Relaxed structures: Im-3m Na(110) on Cmmm Nb5B6(010)

5 cells of Na(110) on 6 of Nb5B6(010), with [1-13] along [20-1]; the film is strained by +4.4% and −3.4% in the plane and +0.1% along its normal. The learned potential PET-MAD placed the film on the substrate, for up to three pairs of terminations. DFT then relaxed up to 6 Å on each side of the interface, with the rest of the substrate held and the rest of the film rigid, and the same atoms of each slab alone.

The interface (B72Na20Nb60), relaxed in r2SCAN+rVV10:
152
Lattice="6.3034 3.2992 0 -6.3034 6.5985 0 0 0 46.08" pbc="T T F"
Nb -1.578 3.298 6.924
Nb 1.574 3.298 6.924
Nb 4.726 3.298 6.924
Nb -4.729 6.598 6.924
Nb -1.578 6.598 6.924
Nb 1.574 6.598 6.924
B -0.002 1.646 7.627
B -3.154 4.945 7.627
B -0.002 4.945 7.627
B 3.15 4.945 7.627
B -3.154 8.244 7.627
B -0.002 8.244 7.627
B 1.573 1.648 8.568
B -1.579 4.947 8.568
B 1.573 4.947 8.568
B 4.725 4.947 8.568
B -1.579 8.246 8.568
B 1.573 8.246 8.568
Nb -0.003 3.298 9.468
Nb 3.148 3.298 9.468
Nb 6.3 3.298 9.468
Nb -3.155 6.597 9.468
Nb -0.003 6.597 9.468
Nb 3.148 6.597 9.468
B 1.573 1.649 10.368
B -1.579 4.948 10.368
B 1.573 4.948 10.368
B 4.724 4.948 10.368
B -1.579 8.247 10.368
B 1.573 8.247 10.368
B -0.002 1.65 11.322
B 3.15 1.65 11.322
B -3.153 4.949 11.322
B -0.002 4.949 11.322
B 3.15 4.949 11.322
B -0.002 8.248 11.322
Nb -1.576 3.299 12.055
Nb 1.576 3.299 12.055
Nb 4.728 3.299 12.055
Nb -4.728 6.598 12.055
Nb -1.576 6.598 12.055
Nb 1.576 6.598 12.055
Nb 0 1.65 13.877
Nb 3.152 1.65 13.877
Nb -3.152 4.949 13.877
Nb 0 4.949 13.877
Nb 3.152 4.949 13.877
Nb 0 8.248 13.877
B -1.576 3.299 14.627
B 1.576 3.299 14.627
B 4.728 3.299 14.627
B -4.728 6.598 14.627
B -1.576 6.598 14.627
B 1.576 6.598 14.627
B 0 0 15.662
B -3.152 3.299 15.662
B 0 3.299 15.662
B 3.152 3.299 15.662
B -3.152 6.598 15.662
B 0 6.598 15.662
Nb -1.576 1.65 16.412
Nb 1.576 1.65 16.412
Nb -4.728 4.949 16.412
Nb -1.576 4.949 16.412
Nb 1.576 4.949 16.412
Nb -1.576 8.248 16.412
Nb 0 0 18.234
Nb -3.152 3.299 18.234
Nb 0 3.299 18.234
Nb 3.152 3.299 18.234
Nb -3.152 6.598 18.234
Nb 0 6.598 18.234
B -1.576 1.65 18.971
B 1.576 1.65 18.971
B -4.728 4.949 18.971
B -1.576 4.949 18.971
B 1.576 4.949 18.971
B -1.576 8.248 18.971
B 0 1.65 19.932
B 3.152 1.65 19.932
B -3.152 4.949 19.932
B 0 4.949 19.932
B 3.152 4.949 19.932
B 0 8.248 19.932
Nb -1.576 3.299 20.834
Nb 1.576 3.299 20.834
Nb 4.728 3.299 20.834
Nb -4.728 6.598 20.834
Nb -1.576 6.598 20.834
Nb 1.576 6.598 20.834
B 0 1.65 21.736
B 3.152 1.65 21.736
B -3.152 4.949 21.736
B 0 4.949 21.736
B 3.152 4.949 21.736
B 0 8.248 21.736
B -1.576 1.65 22.697
B 1.576 1.65 22.697
B -4.728 4.949 22.697
B -1.576 4.949 22.697
B 1.576 4.949 22.697
B -1.576 8.248 22.697
Nb 0 -0.001 23.415
Nb -3.151 3.3 23.417
Nb 0 3.301 23.416
Nb 3.152 3.3 23.415
Nb -3.152 6.596 23.416
Nb 0 6.598 23.417
Nb 1.576 1.65 25.248
Nb -1.573 1.658 25.256
Nb -1.576 4.949 25.276
Nb 1.577 4.954 25.261
Nb -1.579 8.241 25.256
Nb 1.575 8.243 25.262
B 3.153 3.301 26.03
B -0.001 9.896 26.031
B -3.149 3.301 26.071
B 0.002 3.302 26.061
B -3.154 6.597 26.062
B -0.002 6.597 26.071
B -1.568 3.304 27.007
B 1.582 3.306 26.973
B 4.728 3.299 26.968
B -4.733 6.593 26.974
B -1.583 6.594 27.007
B 1.576 6.599 27.006
Nb 0.028 1.636 27.767
Nb 3.123 1.665 27.766
Nb -3.177 4.949 27.805
Nb 3.168 4.938 27.768
Nb 0.027 4.95 27.805
Nb -0.016 8.259 27.768
Na 1.579 6.602 30.432
Na -1.327 3.199 30.462
Na -1.818 6.7 30.457
Na 2.297 3.281 30.573
Na -5.434 6.625 30.567
Na -3.455 4.982 33.45
Na 0.268 4.974 33.447
Na 4.042 4.939 33.493
Na -0.939 8.322 33.479
Na 1.548 1.678 33.657
Na -1.012 3.369 36.514
Na 2.77 3.369 36.514
Na -6.055 6.668 36.514
Na -2.273 6.668 36.514
Na 1.509 6.668 36.514
Na 1.509 1.723 39.473
Na -3.534 5.022 39.473
Na 0.248 5.022 39.473
Na 4.03 5.022 39.473
Na -1.012 8.322 39.473

The strained slab of Im-3m Na(110) alone (Na20), relaxed in r2SCAN+rVV10:
20
Lattice="6.3034 3.2992 0 -6.3034 6.5985 0 0 0 22.4" pbc="T T F"
Na 0.198 0.16 6.793
Na -1.059 3.459 6.823
Na 2.719 3.459 6.8
Na -2.324 6.76 6.79
Na 1.466 6.762 6.813
Na 1.446 1.796 9.712
Na -3.569 5.107 9.71
Na 0.207 5.1 9.716
Na 3.977 5.091 9.715
Na -1.064 8.396 9.7
Na -1.02 3.381 12.651
Na 2.762 3.381 12.651
Na -6.062 6.68 12.651
Na -2.28 6.68 12.651
Na 1.502 6.68 12.651
Na 1.502 1.735 15.61
Na -3.541 5.035 15.61
Na 0.241 5.035 15.61
Na 4.023 5.035 15.61
Na -1.019 8.334 15.61

The interface (B72Na20Nb60), relaxed in r2SCAN+rVV10:
152
Lattice="6.3034 3.2992 0 -6.3034 6.5985 0 0 0 46.08" pbc="T T F"
Nb -0.002 1.648 6.918
Nb 3.15 1.648 6.918
Nb -3.154 4.947 6.918
Nb -0.002 4.947 6.918
Nb 3.15 4.947 6.918
Nb -0.002 8.247 6.918
B -1.577 3.294 7.656
B 1.574 3.294 7.656
B 4.726 3.294 7.656
B -4.729 6.593 7.656
B -1.577 6.593 7.656
B 1.574 6.593 7.656
B -0.001 3.297 8.639
B 3.151 3.297 8.639
B -3.153 6.597 8.639
B -0.001 6.597 8.639
B 3.151 6.597 8.639
B -0.001 9.896 8.639
Nb -1.574 1.647 9.396
Nb 1.577 1.647 9.396
Nb -4.726 4.946 9.396
Nb -1.574 4.946 9.396
Nb 1.577 4.946 9.396
Nb -1.574 8.245 9.396
Nb 0 0.001 11.222
Nb -3.151 3.3 11.222
Nb 0 3.3 11.222
Nb 3.152 3.3 11.222
Nb -3.151 6.599 11.222
Nb 0 6.599 11.222
B -1.576 1.65 11.952
B 1.576 1.65 11.952
B -4.728 4.949 11.952
B -1.576 4.949 11.952
B 1.576 4.949 11.952
B -1.576 8.248 11.952
B 0 1.65 12.912
B 3.152 1.65 12.912
B -3.152 4.949 12.912
B 0 4.949 12.912
B 3.152 4.949 12.912
B 0 8.248 12.912
Nb -1.576 3.299 13.814
Nb 1.576 3.299 13.814
Nb 4.728 3.299 13.814
Nb -4.728 6.598 13.814
Nb -1.576 6.598 13.814
Nb 1.576 6.598 13.814
B 0 1.65 14.716
B 3.152 1.65 14.716
B -3.152 4.949 14.716
B 0 4.949 14.716
B 3.152 4.949 14.716
B 0 8.248 14.716
B -1.576 1.65 15.677
B 1.576 1.65 15.677
B -4.728 4.949 15.677
B -1.576 4.949 15.677
B 1.576 4.949 15.677
B -1.576 8.248 15.677
Nb 0 0 16.414
Nb -3.152 3.299 16.414
Nb 0 3.299 16.414
Nb 3.152 3.299 16.414
Nb -3.152 6.598 16.414
Nb 0 6.598 16.414
Nb -1.576 1.65 18.236
Nb 1.576 1.65 18.236
Nb -4.728 4.949 18.236
Nb -1.576 4.949 18.236
Nb 1.576 4.949 18.236
Nb -1.576 8.248 18.236
B 0 0 18.986
B -3.152 3.299 18.986
B 0 3.299 18.986
B 3.152 3.299 18.986
B -3.152 6.598 18.986
B 0 6.598 18.986
B -1.576 3.299 20.021
B 1.576 3.299 20.021
B 4.728 3.299 20.021
B -4.728 6.598 20.021
B -1.576 6.598 20.021
B 1.576 6.598 20.021
Nb 0 1.65 20.771
Nb 3.152 1.65 20.771
Nb -3.152 4.949 20.771
Nb 0 4.949 20.771
Nb 3.152 4.949 20.771
Nb 0 8.248 20.771
Nb -1.576 3.299 22.593
Nb 1.576 3.299 22.593
Nb 4.728 3.299 22.593
Nb -4.728 6.598 22.593
Nb -1.576 6.598 22.593
Nb 1.576 6.598 22.593
B 0 1.65 23.325
B -3.152 4.949 23.33
B 0 4.951 23.33
B 3.151 4.95 23.326
B -3.151 8.246 23.326
B 0 8.246 23.331
B 1.576 1.649 24.287
B -1.576 1.651 24.287
B -1.575 4.95 24.296
B 1.575 4.951 24.293
B -1.575 8.246 24.293
B 1.575 8.247 24.296
Nb -3.152 3.302 25.176
Nb 0.002 3.303 25.171
Nb 3.152 3.299 25.167
Nb -3.151 6.596 25.176
Nb 0 6.598 25.187
Nb -0.002 9.894 25.172
B 1.575 1.648 26.11
B -1.575 1.651 26.11
B -1.574 4.949 26.139
B 1.576 4.948 26.131
B -1.576 8.249 26.131
B 1.574 8.248 26.139
B 0 1.65 27.012
B -3.151 4.949 27.041
B 0.006 4.953 27.042
B 3.154 4.953 27.015
B -3.153 8.244 27.015
B -0.005 8.245 27.043
Nb 1.593 3.288 27.744
Nb 4.71 3.311 27.744
Nb -1.564 3.289 27.75
Nb -4.738 6.61 27.751
Nb -1.592 6.601 27.783
Nb 1.594 6.596 27.783
Na -3.147 4.95 30.377
Na 0.245 4.852 30.404
Na -0.231 8.346 30.401
Na 2.455 1.674 30.516
Na 3.88 4.929 30.526
Na -1.851 6.61 33.414
Na 1.871 6.602 33.414
Na -0.651 3.268 33.461
Na -5.639 6.647 33.453
Na 3.154 3.304 33.624
Na 1.883 1.671 36.471
Na -3.159 4.97 36.471
Na 0.623 4.97 36.471
Na 4.405 4.97 36.471
Na -0.638 8.27 36.471
Na -0.638 3.325 39.43
Na 3.144 3.325 39.43
Na -5.68 6.624 39.43
Na -1.899 6.624 39.43
Na 1.884 6.624 39.43
